Relaxed structures from a DFT study of Ca on Si's site in SiC (P63mc)

They can include metastable forms and reference structures, such as a clean host or a free molecule. Learned potentials proposed many of the starting structures, and made any amorphous part.

A periodic cell (C48CaSi47, charge +2), relaxed in HSE06:
96
Lattice="0 0 10.0772 9.2335 5.3309 0 0 10.6619 0" pbc="T T T"
Si 1.57 2.749 0.022
Si 4.624 2.67 0.001
Si 0.001 5.324 0
Si 3.08 5.331 0.009
Si 6.07 5.317 0.021
Si 1.6 7.93 0.022
Si 4.612 8.001 0
Si 7.667 8.082 0.021
Si 3.166 10.65 0.022
Si 6.157 10.662 0.008
Si 7.639 13.256 0.021
C 1.54 2.668 1.897
C 4.618 2.667 1.882
C -0.001 5.33 1.882
C 3.077 5.332 1.886
C 6.152 5.331 1.896
C 1.54 7.996 1.896
C 4.615 7.997 1.881
C 7.694 7.999 1.895
C 3.08 10.663 1.896
C 6.155 10.662 1.886
C 7.693 13.324 1.896
C 9.232 5.331 2.23
Si 3.085 1.782 2.526
Si 4.604 4.437 2.525
Si 1.539 4.455 2.524
Si 3.087 7.101 2.524
Si 6.146 7.113 2.524
Si 4.627 9.768 2.524
Si 7.692 9.785 2.524
Si 6.143 12.431 2.525
Si 9.232 12.429 2.525
Si 7.644 4.414 2.575
Si 9.232 7.164 2.574
Si 1.585 9.747 2.575
C 3.078 1.778 4.412
C 1.538 4.45 4.407
C 4.61 4.439 4.407
C -0.001 7.107 4.411
C 3.083 7.105 4.407
C 6.154 7.108 4.411
C 4.622 9.77 4.406
C 7.694 9.78 4.406
C 6.149 12.436 4.407
C 0 1.787 4.464
C 7.685 4.437 4.465
C 1.545 9.77 4.465
Si 1.551 2.684 5.032
Si 4.617 2.666 5.033
Si 0 5.33 5.033
Si 3.078 5.332 5.028
Si 6.134 5.333 5.032
Si 1.548 7.978 5.03
Si 4.616 7.997 5.033
Si 7.682 8.014 5.031
Si 3.1 10.664 5.032
Si 6.156 10.662 5.027
Si 7.685 13.308 5.032
Si 9.232 5.332 5.072
C 1.545 2.691 6.907
C 4.616 2.665 6.923
C 0.001 5.331 6.921
C 3.078 5.331 6.912
C 6.129 5.324 6.907
C 1.558 7.979 6.906
C 4.617 7.997 6.921
C 7.689 8.022 6.906
C 3.103 10.655 6.907
C 6.156 10.662 6.912
C 7.675 13.308 6.908
C 0 0.001 7.041
Si 1.607 0.927 7.496
Si 0.001 3.559 7.542
Si 3.089 3.566 7.545
Si 6.152 3.552 7.542
Si 1.544 6.206 7.545
Si 4.601 6.224 7.544
Si 7.627 6.258 7.496
Si 0 8.808 7.495
Si 3.082 8.884 7.543
Si 6.146 8.897 7.545
Si 7.691 11.534 7.545
Si 4.633 11.554 7.545
C 1.878 1.087 9.339
C 7.357 6.418 9.339
C 0.004 8.486 9.338
C 0.002 3.543 9.446
C 3.11 3.579 9.443
C 6.17 3.561 9.445
C 1.548 6.182 9.442
C 4.579 6.235 9.442
C 3.07 8.893 9.446
C 6.127 8.912 9.442
C 7.688 11.507 9.443
C 4.656 11.566 9.443
Ca 0 10.655 9.966

A periodic cell (C48CaSi47, charge +1, net moment 3 μB), relaxed in HSE06:
96
Lattice="0 0 10.0772 9.2335 5.3309 0 0 10.6619 0" pbc="T T T"
Si 1.57 2.735 0.013
Si 4.618 2.667 -0.001
Si 3.078 5.334 0.012
Si 6.085 5.327 0.011
Si 1.581 7.94 0.011
Si 4.616 7.995 0
Si 7.666 8.062 0.011
Si 3.154 10.653 0.013
Si 6.158 10.66 0.012
Si 9.232 10.662 -0.001
Si 7.655 13.268 0.011
C 1.539 2.671 1.894
C 4.613 2.664 1.884
C 3.075 5.331 1.892
C 6.149 5.327 1.894
C 1.543 7.993 1.893
C 4.62 7.992 1.885
C 7.695 8.003 1.893
C 3.083 10.658 1.894
C 6.154 10.661 1.892
C 9.232 10.667 1.884
C 7.687 13.324 1.894
C -0.001 -0.001 2.196
Si 3.077 1.777 2.521
Si 4.605 4.436 2.524
Si 1.534 4.454 2.524
Si 3.085 7.104 2.524
Si 6.155 7.107 2.522
Si 4.624 9.764 2.525
Si 7.693 9.784 2.523
Si 6.143 12.434 2.524
Si 9.231 12.439 2.522
Si 7.663 4.425 2.562
Si 9.231 7.141 2.562
Si 1.567 9.755 2.563
C 3.074 1.775 4.411
C 4.606 4.436 4.409
C 1.536 4.455 4.408
C 3.088 7.102 4.409
C 6.159 7.105 4.413
C 4.627 9.765 4.409
C 7.694 9.786 4.409
C 6.144 12.435 4.408
C 9.231 12.444 4.413
C 0 1.798 4.456
C 7.675 4.432 4.456
C 1.558 9.762 4.456
Si 1.547 2.687 5.032
Si 4.612 2.663 5.037
Si -0.001 5.337 5.037
Si 3.077 5.331 5.036
Si 6.134 5.327 5.035
Si 1.552 7.979 5.033
Si 4.622 7.993 5.037
Si 7.688 8.017 5.032
Si 0.001 10.661 5.043
Si 3.101 10.658 5.031
Si 6.155 10.663 5.035
Si 7.68 13.311 5.035
C 1.542 2.689 6.907
C 4.613 2.664 6.926
C 0 5.335 6.926
C 3.078 5.331 6.92
C 6.134 5.323 6.91
C 1.558 7.982 6.908
C 4.621 7.995 6.926
C 7.691 8.019 6.907
C 3.1 10.653 6.906
C 6.155 10.663 6.92
C 7.676 13.313 6.91
C 0 0 6.997
Si 1.597 0.922 7.501
Si 0 3.559 7.547
Si 6.152 3.552 7.548
Si 7.638 6.253 7.511
Si 0.001 8.819 7.51
Si 3.083 8.882 7.548
Si 3.084 3.562 7.553
Si 1.544 6.211 7.553
Si 4.606 6.221 7.555
Si 6.152 8.894 7.553
Si 7.691 11.541 7.555
Si 4.627 11.552 7.553
C 1.876 1.082 9.332
C 7.374 6.407 9.339
C 0.003 8.513 9.338
C 0.001 3.551 9.448
C 6.162 3.558 9.448
C 1.552 6.182 9.449
C 3.077 8.886 9.449
C 6.129 8.917 9.449
C 4.657 11.559 9.449
C 3.107 3.586 9.45
C 4.572 6.228 9.451
C 7.679 11.507 9.451
Ca 0.013 10.668 9.956

A periodic cell (C48CaSi47, net moment 2 μB), relaxed in HSE06:
96
Lattice="0 0 10.0772 9.2335 5.3309 0 0 10.6619 0" pbc="T T T"
Si 1.569 2.733 0.022
Si 4.623 2.67 0.003
Si 3.077 5.333 0.017
Si 6.094 5.337 0.011
Si 1.569 7.94 0.014
Si 4.613 7.995 0.002
Si 7.66 8.049 0.013
Si 3.152 10.653 0.023
Si 6.155 10.66 0.017
Si 9.229 10.659 0.002
Si 7.668 13.27 0.013
C 1.537 2.668 1.901
C 4.615 2.665 1.887
C 3.076 5.33 1.898
C 6.154 5.328 1.897
C 1.542 7.996 1.898
C 4.619 7.994 1.888
C 7.696 8 1.897
C 3.079 10.658 1.901
C 6.153 10.662 1.898
C 9.232 10.665 1.888
C 7.69 13.328 1.897
C 0.001 0.001 2.085
Si 3.075 1.775 2.521
Si 1.534 4.447 2.526
Si 4.615 4.439 2.523
Si 7.713 4.454 2.549
Si 3.08 7.108 2.524
Si 6.158 7.105 2.521
Si 4.618 9.767 2.526
Si 7.695 9.776 2.523
Si 6.151 12.44 2.524
Si 9.231 12.443 2.521
Si 9.23 7.084 2.551
Si 1.516 9.783 2.551
C 3.074 1.774 4.415
C 4.606 4.435 4.411
C 1.537 4.456 4.412
C 3.089 7.103 4.411
C 6.159 7.105 4.415
C 4.627 9.765 4.412
C 7.696 9.787 4.411
C 6.143 12.434 4.411
C 9.232 12.444 4.415
C -0.001 1.803 4.454
C 7.671 4.43 4.454
C 1.56 9.76 4.455
Si 1.539 2.684 5.03
Si 4.611 2.663 5.038
Si -0.001 5.339 5.039
Si 3.079 5.332 5.037
Si 6.14 5.323 5.035
Si 9.232 5.331 5.037
Si 1.554 7.987 5.034
Si 4.624 7.992 5.04
Si 7.694 8.014 5.034
Si 3.094 10.652 5.03
Si 6.156 10.662 5.036
Si 7.679 13.319 5.034
C 1.545 2.693 6.907
C 4.614 2.664 6.93
C -0.001 5.334 6.93
C 3.077 5.33 6.923
C 6.129 5.323 6.909
C 1.56 7.978 6.908
C 4.619 7.995 6.931
C 7.689 8.024 6.908
C 3.105 10.654 6.907
C 6.155 10.662 6.923
C 7.674 13.309 6.909
C 9.232 5.331 7.005
Si 1.602 0.925 7.498
Si 7.627 6.259 7.522
Si 0 8.808 7.519
Si -0.001 3.557 7.552
Si 3.085 3.563 7.558
Si 6.155 3.554 7.552
Si 1.544 6.211 7.56
Si 4.606 6.22 7.562
Si 3.08 8.883 7.552
Si 6.151 8.893 7.561
Si 7.69 11.541 7.561
Si 4.628 11.552 7.558
C 1.896 1.094 9.326
C 7.369 6.412 9.337
C 0.005 8.502 9.335
C 3.107 3.584 9.455
C 6.165 3.56 9.451
C 1.553 6.177 9.454
C 4.564 6.225 9.456
C 3.073 8.886 9.451
C 6.125 8.922 9.455
C 9.232 8.879 9.451
C 7.674 11.502 9.456
C 4.655 11.562 9.454
Ca 0.015 10.668 9.871

A periodic cell (C48CaSi47, charge -2), relaxed in HSE06:
96
Lattice="0 0 10.0772 9.2335 5.3309 0 0 10.6619 0" pbc="T T T"
Si 3.08 5.331 0.011
Si 6.157 10.663 0.01
C 1.539 2.663 1.886
C 4.619 2.667 1.885
C 0.001 5.328 1.885
C 3.078 5.332 1.899
C 6.156 5.333 1.886
C 1.538 7.996 1.885
C 4.615 7.998 1.885
C 7.695 7.996 1.885
C 3.075 10.662 1.886
C 6.156 10.661 1.898
C 7.695 13.328 1.887
C -0.001 0 2.175
Si 3.074 1.774 2.514
Si 1.537 4.438 2.514
Si 4.62 4.443 2.514
Si 3.074 7.111 2.514
Si 6.158 7.107 2.513
Si 4.612 9.775 2.514
Si 7.695 9.77 2.514
Si 6.157 12.441 2.514
Si 9.232 12.442 2.513
Si 7.704 4.449 2.56
Si 9.232 7.094 2.56
Si 1.525 9.779 2.559
C 3.072 1.773 4.413
C 4.606 4.436 4.407
C 1.539 4.455 4.407
C -0.001 7.113 4.412
C 3.089 7.103 4.406
C 6.16 7.106 4.413
C 4.627 9.767 4.407
C 7.696 9.787 4.407
C 6.144 12.433 4.407
C 7.662 4.425 4.459
C 9.232 7.143 4.459
C 1.567 9.755 4.458
Si 1.538 2.683 5.043
Si 4.609 2.662 5.039
Si 0.002 5.339 5.039
Si 3.079 5.332 5.038
Si 6.14 5.323 5.043
Si 9.232 5.331 5.048
Si 1.555 7.987 5.043
Si 4.624 7.993 5.039
Si 7.695 8.015 5.043
Si 3.092 10.651 5.043
Si 6.156 10.662 5.038
Si 7.679 13.319 5.043
C 1.544 2.692 6.908
C 4.612 2.662 6.928
C 0.001 5.337 6.928
C 3.079 5.329 6.923
C 6.129 5.323 6.908
C 1.559 7.977 6.908
C 4.621 7.995 6.928
C 7.688 8.025 6.908
C 3.104 10.652 6.907
C 6.155 10.664 6.922
C 7.674 13.309 6.907
C -0.001 0 6.97
Si 1.593 0.919 7.553
Si 0 3.554 7.554
Si 3.081 3.557 7.572
Si 6.158 3.555 7.554
Si 1.545 6.215 7.572
Si 4.612 6.22 7.572
Si 7.641 6.252 7.552
Si 0.001 8.823 7.552
Si 3.077 8.885 7.555
Si 6.154 8.892 7.571
Si 7.693 11.546 7.572
Si 4.622 11.55 7.572
C 1.842 1.063 9.326
C 7.394 6.396 9.326
C 0.002 8.537 9.327
C 0 3.542 9.448
C 6.171 3.563 9.448
C 3.067 8.891 9.449
C 3.12 3.599 9.463
C 1.563 6.159 9.462
C 4.558 6.232 9.462
C 6.115 8.936 9.462
C 7.676 11.494 9.462
C 4.679 11.563 9.462
Ca 0 0.001 9.99
Si 1.588 2.683 10.053
Si 4.631 2.674 10.068
Si 0 5.316 10.068
Si 6.116 5.365 10.053
Si 1.531 7.943 10.052
Si 4.603 8.004 10.068
Si 7.644 8.018 10.052
Si 3.118 10.696 10.052
Si 7.704 13.276 10.053

A periodic cell (C48CaSi47, charge -1, net moment 1 μB), relaxed in HSE06:
96
Lattice="0 0 10.0772 9.2335 5.3309 0 0 10.6619 0" pbc="T T T"
Si 3.081 5.324 0.012
Si 6.068 5.316 0.016
Si 7.67 8.083 0.017
Si 6.162 10.663 0.012
C 1.544 2.665 1.893
C 0.007 5.331 1.887
C 3.083 5.33 1.896
C 6.158 5.326 1.897
C 1.545 7.994 1.891
C 4.62 7.995 1.886
C 7.703 7.999 1.897
C 3.081 10.658 1.892
C 6.16 10.657 1.896
C 4.621 13.323 1.887
C 7.697 13.324 1.893
C 0 0 2.14
Si 1.542 4.439 2.519
Si 4.614 4.433 2.523
Si 0.005 7.112 2.519
Si 3.078 7.108 2.518
Si 6.158 7.108 2.517
Si 4.615 9.773 2.518
Si 7.701 9.78 2.523
Si 3.077 12.431 2.519
Si 6.158 12.437 2.519
Si 0.011 1.758 2.561
Si 1.526 9.779 2.55
Si 7.714 15.104 2.562
C 4.606 4.433 4.41
C 1.54 4.452 4.41
C 0.002 7.112 4.416
C 3.089 7.102 4.409
C 6.162 7.106 4.412
C 4.627 9.766 4.409
C 7.698 9.788 4.411
C 3.075 12.434 4.417
C 6.147 12.434 4.41
C 0.002 1.805 4.46
C 1.563 9.758 4.456
C 7.67 15.089 4.459
Si 1.542 2.682 5.045
Si 0.005 5.34 5.042
Si 3.078 5.331 5.037
Si 6.14 5.32 5.031
Si 1.555 7.989 5.043
Si 4.622 7.994 5.037
Si 7.698 8.017 5.031
Si 0.002 10.661 5.049
Si 3.091 10.651 5.043
Si 6.156 10.663 5.036
Si 4.612 13.32 5.041
Si 7.683 13.317 5.044
C 1.546 2.689 6.914
C 0.002 5.334 6.932
C 3.078 5.329 6.923
C 6.124 5.323 6.904
C 1.558 7.98 6.91
C 4.619 7.996 6.926
C 7.686 8.029 6.904
C 3.101 10.654 6.911
C 6.156 10.664 6.922
C 4.616 13.325 6.931
C 7.678 13.309 6.912
C 9.231 5.332 6.991
Si 7.64 6.253 7.478
Si 0.007 3.555 7.553
Si 3.085 3.558 7.571
Si 1.546 6.216 7.57
Si 4.603 6.222 7.557
Si 0.003 8.814 7.561
Si 3.075 8.887 7.557
Si 6.149 8.897 7.556
Si 4.622 11.548 7.57
Si 7.694 11.544 7.57
Si 1.6 11.584 7.564
Si 6.16 14.212 7.552
C 7.299 6.453 9.303
C 0.008 8.558 9.346
C 1.814 11.704 9.35
C 0.013 3.543 9.452
C 3.124 3.591 9.463
C 1.572 6.17 9.461
C 4.573 6.235 9.453
C 3.075 8.886 9.451
C 6.124 8.916 9.452
C 4.673 11.55 9.461
C 7.683 11.493 9.462
C 6.178 14.216 9.451
Ca 9.143 5.372 9.944
Si 1.597 2.675 10.067
Si 0.012 5.325 10.074
Si 1.539 7.953 10.064
Si 4.602 8.005 10.076
Si 3.109 10.685 10.064
Si 4.63 13.32 10.074
Si 7.714 13.27 10.067

A periodic cell (C48CaSi47, charge +2), relaxed in DD-RSH-CAM:
96
Lattice="0 0 10.0772 9.2335 5.3309 0 0 10.6619 0" pbc="T T T"
Si 1.571 2.749 0.022
Si 4.624 2.67 0.001
Si 0.001 5.323 0
Si 3.08 5.331 0.01
Si 6.07 5.317 0.021
Si 1.601 7.93 0.022
Si 4.612 8.001 0
Si 7.666 8.082 0.02
Si 3.166 10.65 0.021
Si 6.157 10.663 0.008
Si 7.639 13.255 0.021
C 1.541 2.668 1.897
C 4.619 2.667 1.882
C -0.001 5.329 1.882
C 3.077 5.332 1.886
C 6.153 5.331 1.896
C 1.54 7.996 1.896
C 4.614 7.998 1.882
C 7.694 7.998 1.895
C 3.08 10.663 1.896
C 6.155 10.662 1.886
C 7.693 13.324 1.896
C 9.232 5.331 2.229
Si 3.085 1.782 2.526
Si 4.604 4.437 2.525
Si 1.538 4.455 2.524
Si 3.086 7.101 2.524
Si 6.146 7.113 2.524
Si 4.627 9.768 2.524
Si 7.691 9.785 2.523
Si 6.143 12.431 2.525
Si 9.232 12.428 2.525
Si 7.645 4.414 2.575
Si 9.232 7.163 2.574
Si 1.585 9.747 2.575
C 3.078 1.778 4.413
C 1.538 4.45 4.407
C 4.61 4.439 4.407
C 3.083 7.105 4.407
C 6.153 7.108 4.411
C 4.622 9.77 4.407
C 7.694 9.78 4.406
C 6.149 12.436 4.407
C 9.232 12.438 4.412
C 0 1.787 4.464
C 7.684 4.437 4.465
C 1.546 9.77 4.466
Si 1.551 2.684 5.032
Si 4.617 2.666 5.033
Si 0 5.33 5.032
Si 3.078 5.332 5.027
Si 6.133 5.333 5.032
Si 1.548 7.978 5.03
Si 4.616 7.997 5.032
Si 7.682 8.014 5.03
Si 3.1 10.664 5.032
Si 6.156 10.662 5.027
Si 7.685 13.307 5.032
Si 9.232 5.332 5.071
C 1.546 2.692 6.907
C 4.616 2.666 6.923
C 0.001 5.331 6.921
C 3.078 5.331 6.912
C 6.128 5.324 6.907
C 1.558 7.979 6.906
C 4.616 7.998 6.921
C 7.688 8.022 6.906
C 3.104 10.655 6.907
C 6.156 10.662 6.912
C 7.675 13.308 6.908
C 0 0.001 7.04
Si 1.607 0.927 7.496
Si 0.001 3.558 7.543
Si 3.089 3.566 7.546
Si 6.153 3.552 7.542
Si 1.545 6.206 7.545
Si 4.601 6.225 7.545
Si 7.626 6.258 7.496
Si 0 8.808 7.494
Si 3.082 8.884 7.543
Si 6.146 8.897 7.545
Si 7.691 11.534 7.545
Si 4.633 11.554 7.546
C 1.879 1.087 9.339
C 7.357 6.419 9.339
C 0.004 8.485 9.338
C 0.002 3.543 9.446
C 3.111 3.58 9.444
C 6.17 3.562 9.445
C 1.548 6.182 9.442
C 4.578 6.236 9.442
C 3.07 8.893 9.446
C 6.127 8.913 9.442
C 7.688 11.506 9.443
C 4.657 11.566 9.444
Ca 0 10.655 9.965

A periodic cell (C48CaSi47, charge +1, net moment 3 μB), relaxed in DD-RSH-CAM:
96
Lattice="0 0 10.0772 9.2335 5.3309 0 0 10.6619 0" pbc="T T T"
Si 1.571 2.735 0.013
Si 3.079 5.334 0.012
Si 6.084 5.327 0.011
Si 1.582 7.939 0.011
Si 4.616 7.996 0
Si 7.666 8.062 0.011
Si 3.154 10.653 0.013
Si 6.158 10.66 0.012
Si 7.655 13.267 0.01
C 1.539 2.671 1.894
C 4.613 2.664 1.884
C 3.076 5.331 1.892
C 6.149 5.328 1.894
C 1.543 7.993 1.893
C 4.62 7.993 1.885
C 7.695 8.003 1.893
C 3.083 10.659 1.894
C 6.154 10.661 1.892
C 9.232 10.666 1.884
C 7.688 13.324 1.894
C -0.001 -0.001 2.198
Si 3.078 1.777 2.521
Si 4.605 4.436 2.524
Si 1.534 4.454 2.524
Si 3.085 7.104 2.524
Si 6.155 7.107 2.522
Si 4.624 9.764 2.524
Si 7.693 9.783 2.523
Si 6.143 12.434 2.523
Si 9.23 12.438 2.522
Si 7.662 4.425 2.563
Si 9.231 7.142 2.563
Si 1.568 9.754 2.563
C 3.073 1.775 4.412
C 4.605 4.436 4.409
C 1.536 4.455 4.408
C 3.088 7.102 4.409
C 6.159 7.105 4.414
C 4.627 9.765 4.409
C 7.694 9.786 4.409
C 6.144 12.435 4.409
C 9.231 12.444 4.413
C 0 1.798 4.456
C 7.675 4.432 4.457
C 1.558 9.762 4.456
Si 0.001 -0.001 5.043
Si 1.547 2.687 5.032
Si 4.612 2.663 5.037
Si -0.001 5.337 5.037
Si 3.077 5.331 5.036
Si 6.133 5.327 5.035
Si 1.552 7.979 5.033
Si 4.622 7.993 5.037
Si 7.688 8.017 5.032
Si 3.101 10.658 5.031
Si 6.155 10.663 5.035
Si 7.68 13.311 5.035
C 1.542 2.689 6.907
C 4.613 2.664 6.926
C 0 5.334 6.926
C 3.078 5.33 6.92
C 6.133 5.323 6.91
C 1.558 7.982 6.908
C 4.62 7.995 6.926
C 7.691 8.02 6.907
C 3.1 10.653 6.906
C 6.155 10.663 6.92
C 7.676 13.313 6.91
C 0 0 6.998
Si 1.597 0.922 7.502
Si 0 3.559 7.547
Si 6.152 3.552 7.548
Si 7.638 6.253 7.51
Si 0.001 8.819 7.509
Si 3.083 8.882 7.548
Si 3.084 3.562 7.554
Si 1.544 6.211 7.553
Si 4.606 6.221 7.555
Si 6.151 8.894 7.554
Si 7.691 11.541 7.555
Si 4.627 11.552 7.553
C 1.876 1.082 9.332
C 7.373 6.408 9.339
C 0.003 8.512 9.338
C 0.002 3.551 9.448
C 6.162 3.558 9.448
C 1.553 6.181 9.449
C 3.077 8.886 9.449
C 6.129 8.917 9.449
C 4.657 11.559 9.45
C 3.107 3.586 9.451
C 4.571 6.229 9.451
C 7.68 11.506 9.451
Ca 0.013 10.668 9.956
Si 4.618 2.667 10.076
Si 9.232 10.662 10.076

A periodic cell (C48CaSi47, net moment 2 μB), relaxed in DD-RSH-CAM:
96
Lattice="0 0 10.0772 9.2335 5.3309 0 0 10.6619 0" pbc="T T T"
Si 1.57 2.733 0.022
Si 4.623 2.67 0.003
Si 3.077 5.333 0.017
Si 6.093 5.337 0.012
Si 1.57 7.939 0.014
Si 4.613 7.995 0.002
Si 7.66 8.05 0.013
Si 3.152 10.654 0.022
Si 6.156 10.66 0.017
Si 9.229 10.658 0.002
Si 7.667 13.269 0.013
C 1.537 2.668 1.9
C 4.615 2.665 1.888
C 3.076 5.33 1.898
C 6.154 5.328 1.897
C 1.542 7.997 1.898
C 4.619 7.994 1.888
C 7.697 7.999 1.897
C 3.078 10.658 1.901
C 6.153 10.662 1.898
C 9.232 10.665 1.888
C 7.691 13.329 1.897
C 0.001 0.001 2.083
Si 3.075 1.775 2.521
Si 1.534 4.447 2.526
Si 4.615 4.44 2.523
Si 7.714 4.455 2.55
Si 3.079 7.108 2.524
Si 6.158 7.105 2.521
Si 4.618 9.767 2.526
Si 7.695 9.776 2.523
Si 6.151 12.44 2.524
Si 9.231 12.442 2.521
Si 9.23 7.084 2.551
Si 1.516 9.783 2.552
C 3.073 1.774 4.415
C 4.606 4.435 4.411
C 1.537 4.456 4.412
C 3.089 7.103 4.411
C 6.159 7.105 4.416
C 4.627 9.765 4.412
C 7.695 9.787 4.411
C 6.143 12.434 4.411
C 9.232 12.444 4.416
C -0.001 1.804 4.454
C 7.671 4.43 4.454
C 1.56 9.76 4.455
Si 1.539 2.684 5.031
Si 4.611 2.663 5.038
Si 0 5.339 5.039
Si 3.079 5.332 5.037
Si 6.14 5.323 5.035
Si 9.232 5.331 5.035
Si 1.554 7.987 5.034
Si 4.623 7.992 5.04
Si 7.694 8.015 5.034
Si 3.094 10.652 5.031
Si 6.156 10.662 5.036
Si 7.679 13.319 5.034
C 1.545 2.693 6.907
C 4.614 2.664 6.93
C -0.001 5.334 6.93
C 3.077 5.33 6.923
C 6.129 5.323 6.909
C 1.56 7.977 6.908
C 4.619 7.995 6.931
C 7.688 8.025 6.908
C 3.105 10.654 6.907
C 6.154 10.662 6.923
C 7.674 13.308 6.909
C 9.232 5.331 7.005
Si 1.602 0.925 7.499
Si 7.627 6.259 7.521
Si 0 8.808 7.518
Si 0 3.557 7.552
Si 3.085 3.563 7.559
Si 6.155 3.554 7.552
Si 1.544 6.211 7.561
Si 4.606 6.22 7.562
Si 3.08 8.883 7.552
Si 6.151 8.894 7.562
Si 7.69 11.541 7.561
Si 4.628 11.552 7.558
C 1.896 1.094 9.326
C 7.367 6.414 9.336
C 0.005 8.499 9.334
C 3.108 3.585 9.455
C 6.166 3.56 9.451
C 1.554 6.176 9.455
C 4.564 6.226 9.456
C 3.073 8.886 9.452
C 6.125 8.923 9.455
C 9.232 8.879 9.452
C 7.675 11.502 9.456
C 4.656 11.562 9.455
Ca 0.015 10.668 9.87

A periodic cell (C48CaSi47, charge -2), relaxed in DD-RSH-CAM:
96
Lattice="0 0 10.0772 9.2335 5.3309 0 0 10.6619 0" pbc="T T T"
Si 3.08 5.331 0.01
Si 6.157 10.664 0.01
C 1.539 2.662 1.886
C 4.619 2.667 1.885
C 0.001 5.328 1.885
C 3.078 5.332 1.898
C 6.157 5.333 1.886
C 1.537 7.997 1.885
C 4.614 7.999 1.885
C 7.695 7.996 1.885
C 3.075 10.662 1.885
C 6.156 10.661 1.898
C 7.695 13.328 1.886
C -0.001 0 2.174
Si 3.075 1.775 2.514
Si 1.537 4.437 2.514
Si 4.62 4.443 2.514
Si 3.074 7.111 2.514
Si 6.157 7.108 2.514
Si 4.611 9.775 2.514
Si 7.695 9.769 2.514
Si 6.157 12.441 2.514
Si 9.232 12.441 2.513
Si 7.704 4.449 2.561
Si 9.232 7.094 2.561
Si 1.525 9.779 2.56
C 3.072 1.773 4.414
C 4.606 4.436 4.407
C 1.539 4.455 4.407
C -0.001 7.114 4.413
C 3.089 7.103 4.406
C 6.16 7.106 4.413
C 4.627 9.767 4.407
C 7.696 9.787 4.407
C 6.144 12.433 4.407
C 7.662 4.425 4.459
C 9.232 7.144 4.459
C 1.568 9.754 4.458
Si 1.538 2.684 5.043
Si 4.609 2.662 5.038
Si 0.002 5.339 5.039
Si 3.079 5.332 5.038
Si 6.14 5.322 5.043
Si 9.232 5.331 5.047
Si 1.556 7.987 5.044
Si 4.624 7.993 5.039
Si 7.696 8.016 5.044
Si 3.092 10.65 5.043
Si 6.156 10.662 5.038
Si 7.678 13.319 5.043
C 1.544 2.692 6.908
C 4.612 2.662 6.928
C 0.001 5.337 6.928
C 3.079 5.329 6.923
C 6.129 5.323 6.908
C 1.559 7.977 6.908
C 4.622 7.994 6.928
C 7.688 8.025 6.908
C 3.104 10.652 6.907
C 6.155 10.664 6.923
C 7.674 13.309 6.908
C -0.001 0 6.97
Si 1.594 0.919 7.552
Si 0 3.554 7.554
Si 3.081 3.557 7.572
Si 6.157 3.555 7.554
Si 1.545 6.215 7.572
Si 4.612 6.22 7.572
Si 7.641 6.252 7.551
Si 0.001 8.823 7.552
Si 3.077 8.885 7.555
Si 6.154 8.892 7.572
Si 7.693 11.546 7.572
Si 4.622 11.55 7.572
C 1.843 1.064 9.326
C 7.393 6.397 9.325
C 0.002 8.536 9.326
C 0 3.541 9.448
C 6.172 3.564 9.448
C 3.067 8.891 9.449
C 3.12 3.6 9.463
C 1.563 6.158 9.463
C 4.557 6.232 9.463
C 6.115 8.937 9.463
C 7.676 11.494 9.463
C 4.679 11.563 9.463
Ca 0 0.001 9.991
Si 1.589 2.684 10.052
Si 4.631 2.674 10.068
Si 0 5.316 10.068
Si 6.116 5.366 10.052
Si 1.531 7.942 10.051
Si 4.603 8.004 10.067
Si 7.644 8.018 10.051
Si 3.119 10.696 10.052
Si 7.705 13.276 10.053

A periodic cell (C48CaSi47, charge -1, net moment 1 μB), relaxed in DD-RSH-CAM:
96
Lattice="0 0 10.0772 9.2335 5.3309 0 0 10.6619 0" pbc="T T T"
Si 3.082 5.324 0.011
Si 6.067 5.317 0.016
Si 7.669 8.083 0.016
Si 6.162 10.663 0.012
C 1.544 2.664 1.893
C 0.007 5.331 1.887
C 3.083 5.33 1.896
C 6.158 5.327 1.897
C 1.545 7.994 1.891
C 4.62 7.996 1.886
C 7.703 7.999 1.897
C 3.081 10.658 1.891
C 6.16 10.657 1.896
C 4.621 13.323 1.887
C 7.697 13.324 1.893
C 0 0 2.14
Si 1.541 4.439 2.519
Si 4.614 4.433 2.523
Si 0.004 7.112 2.519
Si 3.078 7.108 2.518
Si 6.158 7.108 2.517
Si 4.615 9.773 2.518
Si 7.701 9.78 2.523
Si 3.077 12.431 2.519
Si 6.158 12.437 2.519
Si 0.01 1.758 2.562
Si 1.526 9.779 2.55
Si 7.714 15.104 2.562
C 4.606 4.433 4.41
C 1.54 4.452 4.41
C 0.002 7.113 4.417
C 3.089 7.102 4.409
C 6.162 7.106 4.412
C 4.627 9.766 4.409
C 7.698 9.788 4.411
C 3.074 12.434 4.418
C 6.147 12.434 4.41
C 0.002 1.806 4.46
C 1.563 9.758 4.456
C 7.669 15.088 4.459
Si 1.542 2.682 5.045
Si 0.005 5.34 5.042
Si 3.078 5.331 5.037
Si 6.139 5.32 5.032
Si 1.556 7.989 5.043
Si 4.622 7.994 5.036
Si 7.698 8.018 5.032
Si 0.002 10.661 5.047
Si 3.091 10.651 5.043
Si 6.156 10.663 5.036
Si 4.612 13.32 5.041
Si 7.682 13.317 5.044
C 1.546 2.689 6.914
C 0.002 5.334 6.932
C 3.078 5.329 6.923
C 6.124 5.324 6.905
C 1.558 7.98 6.91
C 4.619 7.996 6.927
C 7.686 8.029 6.904
C 3.101 10.654 6.911
C 6.156 10.664 6.922
C 4.616 13.324 6.931
C 7.678 13.309 6.912
C 9.232 5.331 6.992
Si 7.64 6.253 7.478
Si 0.007 3.555 7.553
Si 3.085 3.558 7.571
Si 1.546 6.216 7.57
Si 4.604 6.222 7.557
Si 0.003 8.813 7.561
Si 3.075 8.887 7.557
Si 6.149 8.897 7.557
Si 4.622 11.548 7.57
Si 7.694 11.544 7.571
Si 1.601 11.584 7.564
Si 6.16 14.212 7.552
C 7.299 6.453 9.302
C 0.009 8.556 9.345
C 1.815 11.705 9.349
C 0.014 3.543 9.452
C 3.124 3.591 9.463
C 1.573 6.17 9.462
C 4.573 6.236 9.453
C 3.075 8.887 9.451
C 6.123 8.916 9.453
C 4.673 11.549 9.462
C 7.683 11.493 9.462
C 6.179 14.216 9.451
Ca 9.142 5.372 9.944
Si 1.598 2.675 10.066
Si 0.012 5.325 10.074
Si 1.539 7.953 10.063
Si 4.602 8.005 10.075
Si 3.109 10.686 10.064
Si 4.629 13.32 10.074
Si 7.714 13.27 10.067
